Relaxed structures from a DFT study of MgO (Fm-3m); in tension along [110]

They can include metastable forms, forms that only their symmetry keeps from distorting, and reference structures, such as a clean host or a free molecule. Many lattices were held, and may come from another functional.

The crystal (MgO), relaxed in r2SCAN with its tensile strain held at 1% and its other strains free:
{"group": "Immm", "cell": {"a": 2.965, "b": 2.996, "c": 4.183}, "sites": [["Mg", "2a", 0, 0, 0], ["O", "2c", 0, 0, 0.5]]}

The crystal (MgO), relaxed in r2SCAN with its tensile strain held at 2.5% and its other strains free:
{"group": "Immm", "cell": {"a": 2.963, "b": 3.041, "c": 4.165}, "sites": [["Mg", "2a", 0, 0, 0], ["O", "2c", 0, 0, 0.5]]}

The crystal (MgO), relaxed in r2SCAN with its tensile strain held at 5% and its other strains free:
{"group": "Immm", "cell": {"a": 2.964, "b": 3.115, "c": 4.134}, "sites": [["Mg", "2a", 0, 0, 0], ["O", "2c", 0, 0, 0.5]]}

The crystal (MgO), relaxed in r2SCAN with its tensile strain held at 7.5% and its other strains free:
{"group": "Immm", "cell": {"a": 2.967, "b": 3.189, "c": 4.103}, "sites": [["Mg", "2a", 0, 0, 0], ["O", "2c", 0, 0, 0.5]]}

The crystal (MgO), relaxed in r2SCAN with its tensile strain held at 10% and its other strains free:
{"group": "Immm", "cell": {"a": 2.972, "b": 3.263, "c": 4.073}, "sites": [["Mg", "2a", 0, 0, 0], ["O", "2c", 0, 0, 0.5]]}

The crystal (MgO), relaxed in r2SCAN with its tensile strain held at 12.5% and its other strains free:
{"group": "Immm", "cell": {"a": 2.979, "b": 3.337, "c": 4.045}, "sites": [["Mg", "2a", 0, 0, 0], ["O", "2c", 0, 0, 0.5]]}

The crystal (MgO), relaxed in r2SCAN with its tensile strain held at 15% and its other strains free:
{"group": "Immm", "cell": {"a": 2.988, "b": 3.411, "c": 4.016}, "sites": [["Mg", "2a", 0, 0, 0], ["O", "2c", 0, 0, 0.5]]}

The crystal (MgO), relaxed in r2SCAN with its tensile strain held at 17.5% and its other strains free:
{"group": "Immm", "cell": {"a": 2.998, "b": 3.486, "c": 3.991}, "sites": [["Mg", "2a", 0, 0, 0], ["O", "2c", 0, 0, 0.5]]}

The crystal (MgO), relaxed in r2SCAN with its tensile strain held at 20% and its other strains free:
{"group": "Immm", "cell": {"a": 3.011, "b": 3.56, "c": 3.963}, "sites": [["Mg", "2a", 0, 0, 0], ["O", "2c", 0, 0, 0.5]]}

The crystal (MgO), relaxed in r2SCAN with its tensile strain held at 22.5% and its other strains free:
{"group": "Immm", "cell": {"a": 3.024, "b": 3.634, "c": 3.942}, "sites": [["Mg", "2a", 0, 0, 0], ["O", "2c", 0, 0, 0.5]]}

The crystal (MgO), relaxed in r2SCAN with its tensile strain held at 25% and its other strains free:
{"group": "Immm", "cell": {"a": 3.039, "b": 3.708, "c": 3.92}, "sites": [["Mg", "2a", 0, 0, 0], ["O", "2c", 0, 0, 0.5]]}

The crystal (MgO), relaxed in r2SCAN with its tensile strain held at 30% and its other strains free:
{"group": "Immm", "cell": {"a": 3.071, "b": 3.856, "c": 3.878}, "sites": [["Mg", "2a", 0, 0, 0], ["O", "2c", 0, 0, 0.5]]}

The crystal (MgO), relaxed in r2SCAN with its tensile strain held at 32.5% and its other strains free:
{"group": "Immm", "cell": {"a": 3.089, "b": 3.861, "c": 3.931}, "sites": [["Mg", "2a", 0, 0, 0], ["O", "2d", 0, 0.5, 0]]}

The crystal (MgO), relaxed in r2SCAN with its tensile strain held at 27.5% and its other strains free:
{"group": "Immm", "cell": {"a": 3.054, "b": 3.782, "c": 3.898}, "sites": [["Mg", "2a", 0, 0, 0], ["O", "2c", 0, 0, 0.5]]}

The crystal (MgO), relaxed in PBEsol with its tensile strain held at 1% and its other strains free:
{"group": "Immm", "cell": {"a": 2.975, "b": 3.007, "c": 4.199}, "sites": [["Mg", "2a", 0, 0, 0], ["O", "2c", 0, 0, 0.5]]}

The crystal (MgO), relaxed in PBEsol with its tensile strain held at 2.5% and its other strains free:
{"group": "Immm", "cell": {"a": 2.973, "b": 3.052, "c": 4.18}, "sites": [["Mg", "2a", 0, 0, 0], ["O", "2c", 0, 0, 0.5]]}

The crystal (MgO), relaxed in PBEsol with its tensile strain held at 5% and its other strains free:
{"group": "Immm", "cell": {"a": 2.973, "b": 3.126, "c": 4.148}, "sites": [["Mg", "2a", 0, 0, 0], ["O", "2c", 0, 0, 0.5]]}

The crystal (MgO), relaxed in PBEsol with its tensile strain held at 7.5% and its other strains free:
{"group": "Immm", "cell": {"a": 2.975, "b": 3.201, "c": 4.117}, "sites": [["Mg", "2a", 0, 0, 0], ["O", "2c", 0, 0, 0.5]]}

The crystal (MgO), relaxed in PBEsol with its tensile strain held at 10% and its other strains free:
{"group": "Immm", "cell": {"a": 2.98, "b": 3.275, "c": 4.087}, "sites": [["Mg", "2a", 0, 0, 0], ["O", "2c", 0, 0, 0.5]]}

The crystal (MgO), relaxed in PBEsol with its tensile strain held at 12.5% and its other strains free:
{"group": "Immm", "cell": {"a": 2.986, "b": 3.349, "c": 4.058}, "sites": [["Mg", "2a", 0, 0, 0], ["O", "2c", 0, 0, 0.5]]}

The crystal (MgO), relaxed in PBEsol with its tensile strain held at 15% and its other strains free:
{"group": "Immm", "cell": {"a": 2.994, "b": 3.424, "c": 4.03}, "sites": [["Mg", "2a", 0, 0, 0], ["O", "2c", 0, 0, 0.5]]}

The crystal (MgO), relaxed in PBEsol with its tensile strain held at 17.5% and its other strains free:
{"group": "Immm", "cell": {"a": 3.004, "b": 3.498, "c": 4.005}, "sites": [["Mg", "2a", 0, 0, 0], ["O", "2c", 0, 0, 0.5]]}

The crystal (MgO), relaxed in PBEsol with its tensile strain held at 20% and its other strains free:
{"group": "Immm", "cell": {"a": 3.015, "b": 3.573, "c": 3.977}, "sites": [["Mg", "2a", 0, 0, 0], ["O", "2c", 0, 0, 0.5]]}

The crystal (MgO), relaxed in PBEsol with its tensile strain held at 22.5% and its other strains free:
{"group": "Immm", "cell": {"a": 3.027, "b": 3.647, "c": 3.955}, "sites": [["Mg", "2a", 0, 0, 0], ["O", "2c", 0, 0, 0.5]]}

The crystal (MgO), relaxed in PBEsol with its tensile strain held at 25% and its other strains free:
{"group": "Immm", "cell": {"a": 3.04, "b": 3.722, "c": 3.933}, "sites": [["Mg", "2a", 0, 0, 0], ["O", "2c", 0, 0, 0.5]]}

The crystal (MgO), relaxed in PBEsol with its tensile strain held at 30% and its other strains free:
{"group": "Immm", "cell": {"a": 3.07, "b": 3.871, "c": 3.892}, "sites": [["Mg", "2a", 0, 0, 0], ["O", "2c", 0, 0, 0.5]]}

The crystal (MgO), relaxed in PBEsol with its tensile strain held at 32.5% and its other strains free:
{"group": "Immm", "cell": {"a": 3.086, "b": 3.875, "c": 3.945}, "sites": [["Mg", "2a", 0, 0, 0], ["O", "2d", 0, 0.5, 0]]}

The crystal (MgO), relaxed in PBEsol with its tensile strain held at 35% and its other strains free:
{"group": "Immm", "cell": {"a": 3.103, "b": 3.857, "c": 4.019}, "sites": [["Mg", "2a", 0, 0, 0], ["O", "2d", 0, 0.5, 0]]}

The crystal (MgO), relaxed in PBEsol with its tensile strain held at 27.5% and its other strains free:
{"group": "Immm", "cell": {"a": 3.054, "b": 3.796, "c": 3.912}, "sites": [["Mg", "2a", 0, 0, 0], ["O", "2c", 0, 0, 0.5]]}

The crystal (MgO), relaxed in RPBE with its tensile strain held at 1% and its other strains free:
{"group": "Immm", "cell": {"a": 3.034, "b": 3.064, "c": 4.275}, "sites": [["Mg", "2a", 0, 0, 0], ["O", "2c", 0, 0, 0.5]]}

The crystal (MgO), relaxed in RPBE with its tensile strain held at 2.5% and its other strains free:
{"group": "Immm", "cell": {"a": 3.035, "b": 3.109, "c": 4.252}, "sites": [["Mg", "2a", 0, 0, 0], ["O", "2c", 0, 0, 0.5]]}

The crystal (MgO), relaxed in RPBE with its tensile strain held at 5% and its other strains free:
{"group": "Immm", "cell": {"a": 3.04, "b": 3.185, "c": 4.214}, "sites": [["Mg", "2a", 0, 0, 0], ["O", "2c", 0, 0, 0.5]]}

The crystal (MgO), relaxed in RPBE with its tensile strain held at 7.5% and its other strains free:
{"group": "Immm", "cell": {"a": 3.047, "b": 3.261, "c": 4.178}, "sites": [["Mg", "2a", 0, 0, 0], ["O", "2c", 0, 0, 0.5]]}

The crystal (MgO), relaxed in RPBE with its tensile strain held at 10% and its other strains free:
{"group": "Immm", "cell": {"a": 3.056, "b": 3.337, "c": 4.143}, "sites": [["Mg", "2a", 0, 0, 0], ["O", "2c", 0, 0, 0.5]]}

The crystal (MgO), relaxed in RPBE with its tensile strain held at 12.5% and its other strains free:
{"group": "Immm", "cell": {"a": 3.068, "b": 3.413, "c": 4.109}, "sites": [["Mg", "2a", 0, 0, 0], ["O", "2c", 0, 0, 0.5]]}

The crystal (MgO), relaxed in RPBE with its tensile strain held at 15% and its other strains free:
{"group": "Immm", "cell": {"a": 3.08, "b": 3.489, "c": 4.078}, "sites": [["Mg", "2a", 0, 0, 0], ["O", "2c", 0, 0, 0.5]]}

The crystal (MgO), relaxed in RPBE with its tensile strain held at 17.5% and its other strains free:
{"group": "Immm", "cell": {"a": 3.095, "b": 3.565, "c": 4.048}, "sites": [["Mg", "2a", 0, 0, 0], ["O", "2c", 0, 0, 0.5]]}

The crystal (MgO), relaxed in RPBE with its tensile strain held at 20% and its other strains free:
{"group": "Immm", "cell": {"a": 3.11, "b": 3.64, "c": 4.024}, "sites": [["Mg", "2a", 0, 0, 0], ["O", "2c", 0, 0, 0.5]]}

The crystal (MgO), relaxed in RPBE with its tensile strain held at 22.5% and its other strains free:
{"group": "Immm", "cell": {"a": 3.127, "b": 3.716, "c": 3.996}, "sites": [["Mg", "2a", 0, 0, 0], ["O", "2c", 0, 0, 0.5]]}

The crystal (MgO), relaxed in RPBE with its tensile strain held at 27.5% and its other strains free:
{"group": "Immm", "cell": {"a": 3.164, "b": 3.868, "c": 3.947}, "sites": [["Mg", "2a", 0, 0, 0], ["O", "2c", 0, 0, 0.5]]}

The crystal (MgO), relaxed in RPBE with its tensile strain held at 30% and its other strains free:
{"group": "Immm", "cell": {"a": 3.183, "b": 3.929, "c": 3.944}, "sites": [["Mg", "2a", 0, 0, 0], ["O", "2d", 0, 0.5, 0]]}

The crystal (MgO), relaxed in RPBE with its tensile strain held at 32.5% and its other strains free:
{"group": "Immm", "cell": {"a": 3.204, "b": 3.908, "c": 4.02}, "sites": [["Mg", "2a", 0, 0, 0], ["O", "2d", 0, 0.5, 0]]}

The crystal (MgO), relaxed in RPBE with its tensile strain held at 25% and its other strains free:
{"group": "Immm", "cell": {"a": 3.144, "b": 3.792, "c": 3.971}, "sites": [["Mg", "2a", 0, 0, 0], ["O", "2c", 0, 0, 0.5]]}
